Tetragonal TlHF2 from first principles

TlHF2 was built from InHF2 (P4/mmm; itself a randomly generated crystal) by replacing In by Tl.

How was it computed?
We optimised the atoms and lattice with plane-wave PBE in VASP, keeping the symmetry. For comparison we relaxed it with the machine-learned potential PET-MAD-S 1.6.

Computing times, on virtual CPUs of a shared server
Method | k-points | One run
PBE (VASP) | 9×9×10 | 72 s on 1 CPU
PET-MAD-S 1.6 | n/a | under 1 s on 1 CPU
One run is the wall time to compute the 4-atom cell from scratch, at fixed geometry with those k-points, plus any analysis of its bands, orbitals and charges, which differs between methods.

A machine-learned potential finds that this structure, once disturbed, distorts and gains at least 460 meV per atom. The density of states is a broadened average over interpolated bands, and can be 20% or more from the value at the Fermi level itself.

Where are the atoms?
Tetragonal, P4/mmm (No. 123), with a = 4.490 Å, c = 3.744 Å
H 1c (1/2, 1/2, 0)
F 2e (0, 1/2, 1/2)
Tl 1d (1/2, 1/2, 1/2)

What is known of its stability?
At 0 K, PET-MAD-S 1.6 finds it unstable, with imaginary vibration at the zone centre (down to 54i cm⁻¹).

What does the calculation predict?
Property | PBE | PET-MAD-S 1.6
Formation energy (eV/atom) | −1.020 | −1.147
Volume per atom (Å³) | 18.87 | 17.74
Bulk modulus (GPa) | n/a | 67
Density of states at E_F (states/eV per atom) | 0.09 | n/a

It has no band gap in PBE, and the states at the Fermi level are mainly F p and Tl s.